Relaxed surfaces of BaGe (Pnma)

Miller indices refer to the conventional cell with roughly a = 9.3 Å, b = 4.3 Å, c = 6.6 Å. A slab's termination, or an adsorbate's site, needn't be the most stable one. Unless it was free, the lattice is the bulk crystal's, which may come from another functional.

A (101) slab (12 Ba and 12 Ge atoms), relaxed in r2SCAN+rVV10:
24
Lattice="4.2547 0 0 0 11.3668 0 0 0 30.8439" pbc="T T F"
Ba 1.064 7.459 8.051
Ba 1.064 2.49 8.869
Ge 3.191 5.233 9.315
Ge 1.064 10.489 9.666
Ge 3.191 0.36 10.581
Ge 1.064 5.567 10.821
Ba 3.191 8.273 11.296
Ba 3.191 3.325 12.354
Ba 1.064 11.136 13.189
Ba 1.064 6.18 14.291
Ge 3.191 8.842 14.68
Ge 1.064 2.727 14.974
Ge 3.191 3.966 15.87
Ge 1.064 9.218 16.164
Ba 3.191 0.514 16.553
Ba 3.191 6.925 17.655
Ba 1.064 3.369 18.49
Ba 1.064 9.787 19.548
Ge 3.191 1.127 20.023
Ge 1.064 6.334 20.263
Ge 3.191 7.571 21.178
Ge 1.064 1.461 21.529
Ba 3.191 4.204 21.975
Ba 3.191 10.601 22.793

A (210) slab (16 Ba and 16 Ge atoms), relaxed in r2SCAN+rVV10:
32
Lattice="6.4076 0 0 0 12.6711 0 0 0 26.489" pbc="T T F"
Ba 3.987 3.09 7.998
Ba 5.624 9.426 7.998
Ge 5.642 5.929 8.236
Ge 3.97 12.264 8.236
Ba 0.703 0.649 8.779
Ba 2.501 6.984 8.779
Ge 0.695 4.09 9.149
Ge 2.509 10.426 9.149
Ge 5.705 3.018 11.044
Ge 3.906 9.353 11.044
Ba 3.884 0.132 11.416
Ba 5.727 6.468 11.416
Ba 2.556 4.071 11.98
Ba 0.648 10.406 11.98
Ge 0.677 1.158 12.243
Ge 2.526 7.493 12.243
Ge 5.73 0.084 14.246
Ge 3.881 6.42 14.246
Ba 5.76 3.507 14.509
Ba 3.851 9.842 14.509
Ba 2.523 1.109 15.073
Ba 0.681 7.445 15.073
Ge 2.501 4.56 15.445
Ge 0.702 10.895 15.445
Ge 3.899 3.487 17.34
Ge 5.713 9.823 17.34
Ba 5.705 0.593 17.71
Ba 3.906 6.929 17.71
Ge 2.438 1.649 18.253
Ge 0.766 7.984 18.253
Ba 0.783 4.487 18.491
Ba 2.42 10.823 18.491

A (211) slab (16 Ba and 16 Ge atoms), relaxed in r2SCAN+rVV10:
32
Lattice="7.6916 0 0 -2.9844 11.7643 0 0 0 25.8815" pbc="T T F"
Ba 0.042 0.706 7.833
Ge 1.219 3.833 8.388
Ba 3.879 5.99 8.614
Ba 3.808 1.703 8.686
Ge -0.475 10.343 8.739
Ge 5.008 9.229 8.988
Ge 6.541 3.753 9.247
Ba -0.006 7.007 9.227
Ba 2.29 10.253 10.642
Ge 6.466 1.751 10.899
Ge 5.049 7.983 11.253
Ba 1.509 3.749 11.641
Ba -1.556 11.321 11.618
Ge 2.686 6.951 11.713
Ge 4.138 1.534 12.081
Ba 5.336 4.761 12.345
Ba 0.002 8.088 13.537
Ge 1.2 11.315 13.8
Ge 2.652 5.899 14.169
Ba 3.829 9.1 14.241
Ba 6.894 1.528 14.263
Ge 0.289 4.866 14.628
Ge -1.128 11.098 14.982
Ba 3.048 2.596 15.239
Ge -1.203 9.097 16.635
Ba 5.344 5.842 16.654
Ge 0.33 3.62 16.894
Ge 5.813 2.506 17.143
Ba 1.53 11.146 17.196
Ba 1.459 6.86 17.267
Ge 4.119 9.016 17.494
Ba 0.589 0.38 18.049

A (312) slab (24 Ba and 24 Ge atoms), relaxed in r2SCAN+rVV10:
48
Lattice="10.6521 0 0 -0.4555 12.1284 0 0 0 27.6723" pbc="T T F"
Ba 10.188 0.79 7.912
Ba 7.595 6.822 8.16
Ge 9.136 9.605 8.817
Ge 1.179 3.52 8.926
Ge 9.391 3.945 9.216
Ge 0.865 10.252 9.218
Ba 0.51 6.874 9.642
Ba 3.136 0.834 9.705
Ba 6.332 11.082 9.793
Ba 4.085 4.889 10.023
Ge 8.466 1.971 10.606
Ge 5.766 7.789 10.718
Ge 5.916 2.19 11.041
Ge 8.311 8.383 11.007
Ba 2.957 9.465 11.735
Ba 9.91 11.372 11.768
Ba 7.716 5.109 11.882
Ba 0.659 3.258 12.149
Ge 5.148 0.201 12.545
Ge 2.341 6.161 12.683
Ge 4.897 6.672 12.918
Ge 2.599 0.542 13.067
Ba 6.58 9.62 13.69
Ba 4.271 3.409 13.845
Ba 10.235 7.886 13.827
Ba 7.926 1.675 13.983
Ge 1.256 10.753 14.605
Ge 9.61 4.623 14.754
Ge 1.513 5.134 14.989
Ge 9.358 11.093 15.127
Ba 3.196 8.037 15.523
Ba 6.791 6.186 15.79
Ba 0.897 1.83 15.937
Ba 4.141 12.051 15.904
Ge 8.591 9.105 16.631
Ge 6.195 2.912 16.665
Ge 8.74 3.506 16.954
Ge 6.041 9.324 17.066
Ba -0.231 6.406 17.649
Ba 8.175 0.213 17.88
Ba 3.344 4.421 18.031
Ba 0.719 10.461 17.968
Ge 2.989 1.043 18.454
Ge 5.115 7.35 18.456
Ge 2.676 7.775 18.746
Ge 5.371 1.689 18.855
Ba 6.912 4.473 19.513
Ba 4.319 10.505 19.76

A (203) slab (24 Ba and 24 Ge atoms), relaxed in r2SCAN+rVV10 with the first 22 atoms held:
48
Lattice="4.2547 0 0 0 30.9442 0 0 0 29.1987" pbc="T T F"
Ba 1.064 12.57 12.023
Ge 1.064 9.047 12.103
Ge 1.064 4.046 12.448
Ge 3.191 15.114 12.863
Ge 3.191 10.113 13.207
Ba 3.191 6.59 13.287
Ba 3.191 1.54 13.522
Ba 1.064 28.82 13.732
Ge 1.064 20.246 14.047
Ba 1.064 23.769 13.968
Ge 1.064 15.246 14.392
Ge 3.191 26.313 14.807
Ba 3.191 17.789 15.231
Ge 3.191 21.313 15.151
Ba 3.191 12.739 15.466
Ba 1.064 9.075 15.676
Ba 1.064 4.024 15.912
Ge 1.064 0.501 15.991
Ge 1.064 26.445 16.336
Ge 3.191 6.568 16.751
Ge 3.191 1.568 17.095
Ba 3.191 28.989 17.175
Ba 1.064 26.156 8.06
Ge 3.191 24.032 9.171
Ba 1.064 1.417 9.938
Ba 1.064 6.368 9.979
Ge 1.064 28.931 10.133
Ge 1.064 24.019 10.655
Ge 3.191 3.994 10.901
Ge 3.191 29.991 11.243
Ba 3.191 21.389 11.441
Ba 3.191 26.563 11.47
Ba 1.064 17.41 11.805
Ba 3.191 23.911 17.37
Ba 1.064 20.119 17.562
Ba 1.064 15.127 17.803
Ge 1.064 11.638 17.92
Ge 1.064 6.645 18.302
Ge 3.191 17.659 18.741
Ge 3.191 12.679 19.044
Ba 3.191 4.25 19.218
Ba 3.191 9.254 19.237
Ge 1.064 22.567 19.702
Ge 1.064 17.681 20.274
Ba 1.064 25.88 20.36
Ge 3.191 23.568 20.813
Ba 3.191 15.3 21.161
Ba 3.191 20.233 21.18

A (213) slab (24 Ba and 24 Ge atoms), relaxed in r2SCAN+rVV10:
48
Lattice="12.137 0 0 -4.2796 11.9265 0 0 0 25.3344" pbc="T T F"
Ba 8.096 3.228 7.814
Ba -1.152 8.941 7.912
Ba 3.642 5.124 7.973
Ge 6.855 6.159 8.123
Ge 0.321 6.2 8.528
Ge 2 7.983 8.605
Ba 6.49 11.391 8.623
Ge 7.87 8.278 8.907
Ba 2.147 11.231 9.492
Ge 5.296 2.527 9.617
Ba 2.102 1.367 9.695
Ge 10.933 2.632 9.806
Ge 0.737 4.379 10.152
Ge 6.387 4.793 10.305
Ba 9.639 5.848 10.28
Ba 4.956 7.965 10.442
Ge -0.497 10.759 11.435
Ge 11.319 0.896 11.679
Ba 0.878 7.638 11.679
Ba 8.448 9.68 11.748
Ge 5.157 11.037 11.658
Ba 8.079 2.265 11.829
Ge 4.832 1.216 11.86
Ba 3.524 4.438 12.111
Ba -0.638 3.988 13.223
Ba 6.944 6.161 13.505
Ge -1.946 7.21 13.475
Ba 2.295 10.673 13.586
Ba 2.008 0.788 13.655
Ge 3.704 7.53 13.655
Ge 5.586 9.315 13.676
Ge -0.897 9.593 13.9
Ba 10.067 0.462 14.892
Ge 8.636 3.634 15.029
Ba 5.384 2.578 15.055
Ge 2.149 4.048 15.183
Ge 4.09 5.795 15.528
Ba 0.784 7.059 15.639
Ge 9.727 5.9 15.718
Ba 8.596 9.121 15.843
Ge 7.153 0.148 16.428
Ge 0.886 0.443 16.73
Ba 4.253 8.962 16.711
Ge 2.565 2.227 16.806
Ge 8.168 2.267 17.211
Ba -0.756 3.302 17.362
Ba -0.241 11.411 17.422
Ba 6.927 5.199 17.52

A (302) slab (20 Ba and 20 Ge atoms), relaxed in r2SCAN+rVV10 with the first 16 atoms held:
40
Lattice="4.2547 0 0 0 26.872 0 0 0 28.0413" pbc="T T F"
Ge 3.191 6.584 12.269
Ge 3.191 26.849 12.377
Ba 1.064 24.174 12.515
Ba 1.064 17.653 12.708
Ba 3.191 9.849 13.425
Ba 3.191 3.328 13.618
Ge 1.064 0.653 13.755
Ge 1.064 20.918 13.864
Ge 3.191 22.312 14.508
Ge 3.191 15.705 14.616
Ba 1.064 13.03 14.754
Ba 1.064 6.509 14.946
Ba 3.191 25.577 15.664
Ba 3.191 19.056 15.856
Ge 1.064 16.381 15.994
Ge 1.064 9.774 16.103
Ba 1.064 19.318 7.904
Ge 3.191 21.864 8.02
Ba 1.064 12.974 8.369
Ba 3.191 25.042 8.586
Ge 1.064 16.189 9.429
Ge 1.064 22.615 9.371
Ge 3.191 17.577 10.026
Ge 3.191 11.069 10.059
Ba 1.064 8.302 10.17
Ba 1.064 1.907 10.544
Ba 3.191 20.805 11.259
Ba 3.191 14.4 11.439
Ge 1.064 11.689 11.467
Ge 1.064 5.19 11.624
Ge 3.191 11.189 16.743
Ba 1.064 2.097 16.863
Ge 3.191 4.746 16.925
Ba 1.064 22.421 17.136
Ba 3.191 14.522 17.749
Ba 3.191 8.096 18.217
Ge 1.064 25.828 18.227
Ge 1.064 5.354 18.338
Ge 3.191 0.255 18.783
Ba 3.191 3.434 20.003

A (011) slab (12 Ba and 12 Ge atoms), relaxed in r2SCAN+rVV10:
24
Lattice="7.6916 0 0 0 9.3886 0 0 0 25.3949" pbc="T T F"
Ba 6.913 6.323 7.877
Ba 3.068 7.76 7.877
Ge 4.176 4.776 8.801
Ge 0.33 9.307 8.801
Ge 1.856 5.127 9.684
Ge 5.702 8.956 9.684
Ba 3.038 1.791 10.137
Ba 6.884 2.903 10.137
Ba 4.509 6.414 11.623
Ba 0.664 7.669 11.623
Ge 5.632 0.254 12.176
Ge 1.786 4.441 12.176
Ge 7.167 4.948 13.219
Ge 3.321 9.135 13.219
Ba 0.598 1.72 13.772
Ba 4.444 2.975 13.772
Ba 2.069 6.486 15.258
Ba 5.915 7.597 15.258
Ge 3.252 0.432 15.711
Ge 7.097 4.262 15.711
Ge 0.931 0.082 16.594
Ge 4.777 4.613 16.594
Ba 5.886 1.628 17.518
Ba 2.04 3.066 17.518

A (102) slab (16 Ba and 16 Ge atoms), relaxed in r2SCAN+rVV10 with the first 10 atoms held:
32
Lattice="4.2547 0 0 0 19.8404 0 0 0 28.6051" pbc="T T F"
Ge 3.191 9.058 12.135
Ge 3.191 14.068 12.282
Ge 1.064 14.05 13.817
Ge 1.064 19.06 13.964
Ba 1.064 2.734 14.23
Ba 1.064 7.783 14.491
Ba 3.191 11.45 14.641
Ba 3.191 16.499 14.902
Ge 3.191 0.173 15.167
Ge 3.191 5.183 15.315
Ba 1.064 0.877 8.051
Ge 1.064 17.365 8.105
Ba 3.191 15.033 8.241
Ba 1.064 5.785 8.559
Ge 3.191 3.319 9.201
Ge 3.191 18.259 9.292
Ge 1.064 3.185 10.728
Ge 1.064 8.117 10.96
Ba 1.064 11.599 11.046
Ba 1.064 16.675 11.485
Ba 3.191 0.63 11.674
Ba 3.191 5.584 11.934
Ge 1.064 5.163 16.848
Ge 1.064 10.07 17.001
Ba 1.064 13.492 17.116
Ba 1.064 18.631 17.648
Ba 3.191 2.784 17.681
Ba 3.191 7.594 18.075
Ge 3.191 11.011 18.215
Ge 3.191 15.943 18.182
Ge 1.064 15.78 19.655
Ba 3.191 13.559 20.553

A (013) slab (24 Ba and 24 Ge atoms), relaxed in r2SCAN+rVV10:
48
Lattice="9.3886 0 0 0 14.2822 0 0 0 27.0221" pbc="T T F"
Ba 1.509 0.691 7.999
Ba 3.185 7.832 7.999
Ge 4.816 5.003 8.592
Ge 9.266 12.144 8.592
Ge 4.185 2.609 9.166
Ge 0.509 9.75 9.166
Ba 6.625 0.011 9.281
Ba 7.458 7.152 9.281
Ba 1.577 4.425 9.768
Ba 3.118 11.566 9.768
Ge 9.128 1.714 10.528
Ge 4.955 8.856 10.528
Ge 4.374 6.319 10.813
Ge 0.321 13.46 10.813
Ba 6.45 3.64 11.364
Ba 7.633 10.781 11.364
Ba 2.965 1.11 11.781
Ba 1.729 8.251 11.781
Ge 9.115 5.577 12.365
Ge 4.968 12.718 12.365
Ge 0.269 3.039 12.707
Ge 4.425 10.18 12.707
Ba 7.693 0.314 13.397
Ba 6.39 7.455 13.397
Ba 2.999 4.88 13.625
Ba 1.695 12.021 13.625
Ge 4.964 2.156 14.315
Ge 9.119 9.297 14.315
Ge 0.273 6.758 14.657
Ge 4.421 13.899 14.657
Ba 7.659 4.085 15.241
Ba 6.424 11.226 15.241
Ba 1.755 1.554 15.658
Ba 2.939 8.695 15.658
Ge 5.015 6.016 16.209
Ge 9.068 13.157 16.209
Ge 4.433 3.48 16.495
Ge 0.261 10.621 16.495
Ba 6.271 0.769 17.254
Ba 7.812 7.91 17.254
Ba 1.931 5.183 17.741
Ba 2.763 12.324 17.741
Ge 8.88 2.586 17.856
Ge 5.203 9.727 17.856
Ge 0.122 0.191 18.43
Ge 4.572 7.332 18.43
Ba 6.204 4.503 19.023
Ba 7.879 11.644 19.023

A (001) slab (8 Ba and 8 Ge atoms), relaxed in r2SCAN+rVV10:
16
Lattice="4.2547 0 0 0 9.3886 0 0 0 26.8579" pbc="T T F"
Ba 1.064 2.57 7.767
Ge 3.191 0.31 8.267
Ba 3.191 6.484 9.085
Ge 1.064 9.151 9.648
Ge 1.064 4.502 10.878
Ba 3.191 1.788 11.311
Ge 3.191 5.041 12.335
Ba 1.064 7.714 12.597
Ba 1.064 3.02 14.261
Ge 3.191 0.347 14.523
Ba 3.191 6.482 15.547
Ge 1.064 9.196 15.98
Ge 1.064 4.457 17.21
Ba 3.191 1.79 17.773
Ge 3.191 5.005 18.591
Ba 1.064 7.264 19.091

A (010) slab (12 Ba and 12 Ge atoms), relaxed in r2SCAN+rVV10:
24
Lattice="6.4076 0 0 0 9.3886 0 0 0 26.4368" pbc="T T F"
Ba 0.563 1.725 7.543
Ba 2.64 6.419 7.543
Ge 3.772 0.27 7.953
Ge 5.84 4.965 7.953
Ba 3.906 3 9.924
Ba 5.705 7.694 9.924
Ge 0.734 4.419 9.993
Ge 2.47 9.113 9.993
Ge 3.876 0.272 12.125
Ba 0.686 1.709 12.13
Ge 5.735 4.966 12.125
Ba 2.518 6.404 12.13
Ba 3.89 2.985 14.307
Ge 0.672 4.422 14.312
Ba 5.722 7.679 14.307
Ge 2.531 9.116 14.312
Ge 3.938 0.275 16.443
Ge 5.673 4.97 16.443
Ba 0.702 1.694 16.512
Ba 2.502 6.388 16.512
Ge 0.568 4.424 18.484
Ge 2.636 9.118 18.484
Ba 3.767 2.97 18.894
Ba 5.844 7.664 18.894
